Relaxed structures: MgHg4S5

In MgHg4S5, every S atom was replaced by Se or Te. Each began in the structure of MgHg4S5, and the atoms and the lattice relaxed within its symmetry.

MgHg4S5 (I-4m2), relaxed in r2SCAN (our DFT code):
{"group": "I-4m2", "cell": {"a": 4.165, "c": 29.189}, "sites": [["Hg", "4e", 0, 0, 0.1987], ["Hg", "4e", 0, 0, 0.4038], ["Mg", "2a", 0, 0, 0], ["S", "2c", 0, 0.5, 0.25], ["S", "4f", 0, 0.5, 0.0447], ["S", "4f", 0, 0.5, 0.6475]]}

MgHg4S5 (I-4m2), relaxed in r2SCAN+D3(BJ) (our DFT code):
{"group": "I-4m2", "cell": {"a": 4.145, "c": 29.013}, "sites": [["Hg", "4e", 0, 0, 0.1987], ["Hg", "4e", 0, 0, 0.4039], ["Mg", "2a", 0, 0, 0], ["S", "2c", 0, 0.5, 0.25], ["S", "4f", 0, 0.5, 0.0446], ["S", "4f", 0, 0.5, 0.6474]]}

MgHg4S5 (I-4m2), relaxed in HISS (our DFT code):
{"group": "I-4m2", "cell": {"a": 4.133, "c": 29.024}, "sites": [["Hg", "4e", 0, 0, 0.1989], ["Hg", "4e", 0, 0, 0.4034], ["Mg", "2a", 0, 0, 0], ["S", "2c", 0, 0.5, 0.25], ["S", "4f", 0, 0.5, 0.0455], ["S", "4f", 0, 0.5, 0.6478]]}

MgHg4S5 (I-4m2), relaxed in BLYP+D3(BJ) (SIESTA):
{"group": "I-4m2", "cell": {"a": 4.218, "c": 27.994}, "sites": [["Hg", "4e", 0, 0, 0.1982], ["Hg", "4e", 0, 0, 0.4061], ["Mg", "2a", 0, 0, 0], ["S", "2c", 0, 0.5, 0.25], ["S", "4f", 0, 0.5, 0.0428], ["S", "4f", 0, 0.5, 0.6464]]}

MgHg4Se5 (I-4m2), relaxed in r2SCAN (our DFT code):
{"group": "I-4m2", "cell": {"a": 4.352, "c": 30.48}, "sites": [["Hg", "4e", 0, 0, 0.1989], ["Hg", "4e", 0, 0, 0.4031], ["Mg", "2a", 0, 0, 0], ["Se", "2c", 0, 0.5, 0.25], ["Se", "4f", 0, 0.5, 0.0456], ["Se", "4f", 0, 0.5, 0.6479]]}

MgHg4Se5 (I-4m2), relaxed in HISS (our DFT code):
{"group": "I-4m2", "cell": {"a": 4.318, "c": 30.31}, "sites": [["Hg", "4e", 0, 0, 0.1991], ["Hg", "4e", 0, 0, 0.4026], ["Mg", "2a", 0, 0, 0], ["Se", "2c", 0, 0.5, 0.25], ["Se", "4f", 0, 0.5, 0.0464], ["Se", "4f", 0, 0.5, 0.6483]]}

MgHg4Se5 (I-4m2), relaxed in BLYP+D3(BJ) (SIESTA):
{"group": "I-4m2", "cell": {"a": 4.386, "c": 29.26}, "sites": [["Hg", "4e", 0, 0, 0.1983], ["Hg", "4e", 0, 0, 0.4055], ["Mg", "2a", 0, 0, 0], ["Se", "2c", 0, 0.5, 0.25], ["Se", "4f", 0, 0.5, 0.0435], ["Se", "4f", 0, 0.5, 0.6467]]}

MgHg4Te5 (I-4m2), relaxed in r2SCAN (our DFT code):
{"group": "I-4m2", "cell": {"a": 4.652, "c": 32.496}, "sites": [["Hg", "4e", 0, 0, 0.1996], ["Hg", "4e", 0, 0, 0.4012], ["Mg", "2a", 0, 0, 0], ["Te", "2c", 0, 0.5, 0.25], ["Te", "4f", 0, 0.5, 0.0479], ["Te", "4f", 0, 0.5, 0.6491]]}

MgHg4Te5 (I-4m2), relaxed in r2SCAN+D3(BJ) (our DFT code):
{"group": "I-4m2", "cell": {"a": 4.624, "c": 32.277}, "sites": [["Hg", "4e", 0, 0, 0.1995], ["Hg", "4e", 0, 0, 0.4013], ["Mg", "2a", 0, 0, 0], ["Te", "2c", 0, 0.5, 0.25], ["Te", "4f", 0, 0.5, 0.0478], ["Te", "4f", 0, 0.5, 0.6491]]}

MgHg4Te5 (I-4m2), relaxed in HISS (our DFT code):
{"group": "I-4m2", "cell": {"a": 4.604, "c": 32.437}, "sites": [["Hg", "4e", 0, 0, 0.1997], ["Hg", "4e", 0, 0, 0.4007], ["Mg", "2a", 0, 0, 0], ["Te", "2c", 0, 0.5, 0.25], ["Te", "4f", 0, 0.5, 0.0487], ["Te", "4f", 0, 0.5, 0.6495]]}

MgHg4Te5 (I-4m2), relaxed in BLYP+D3(BJ) (SIESTA):
{"group": "I-4m2", "cell": {"a": 4.598, "c": 31.977}, "sites": [["Hg", "4e", 0, 0, 0.1993], ["Hg", "4e", 0, 0, 0.4023], ["Mg", "2a", 0, 0, 0], ["Te", "2c", 0, 0.5, 0.25], ["Te", "4f", 0, 0.5, 0.0468], ["Te", "4f", 0, 0.5, 0.6486]]}

MgHg4Se5 (I-4m2), held on the lattice of MgHg4S5, relaxed in r2SCAN (our DFT code):
{"group": "I-4m2", "cell": {"a": 4.165, "c": 29.188}, "sites": [["Hg", "4e", 0, 0, 0.1987], ["Hg", "4e", 0, 0, 0.4039], ["Mg", "2a", 0, 0, 0], ["Se", "2c", 0, 0.5, 0.25], ["Se", "4f", 0, 0.5, 0.0445], ["Se", "4f", 0, 0.5, 0.6474]]}

MgHg4Se5 (I-4m2), held on the lattice of MgHg4S5, relaxed in PBEsol (our DFT code):
{"group": "I-4m2", "cell": {"a": 4.14, "c": 28.877}, "sites": [["Hg", "4e", 0, 0, 0.1987], ["Hg", "4e", 0, 0, 0.4037], ["Mg", "2a", 0, 0, 0], ["Se", "2c", 0, 0.5, 0.25], ["Se", "4f", 0, 0.5, 0.0449], ["Se", "4f", 0, 0.5, 0.6476]]}

MgHg4Se5 (I-4m2), held on the lattice of MgHg4S5, relaxed in HISS (our DFT code):
{"group": "I-4m2", "cell": {"a": 4.133, "c": 29.021}, "sites": [["Hg", "4e", 0, 0, 0.1988], ["Hg", "4e", 0, 0, 0.4036], ["Mg", "2a", 0, 0, 0], ["Se", "2c", 0, 0.5, 0.25], ["Se", "4f", 0, 0.5, 0.0451], ["Se", "4f", 0, 0.5, 0.6476]]}

MgHg4Se5 (I-4m2), held on the lattice of MgHg4S5, relaxed in BLYP+D3(BJ) (SIESTA):
{"group": "I-4m2", "cell": {"a": 4.22, "c": 27.976}, "sites": [["Hg", "4e", 0, 0, 0.1979], ["Hg", "4e", 0, 0, 0.4067], ["Mg", "2a", 0, 0, 0], ["Se", "2c", 0, 0.5, 0.25], ["Se", "4f", 0, 0.5, 0.0419], ["Se", "4f", 0, 0.5, 0.6459]]}
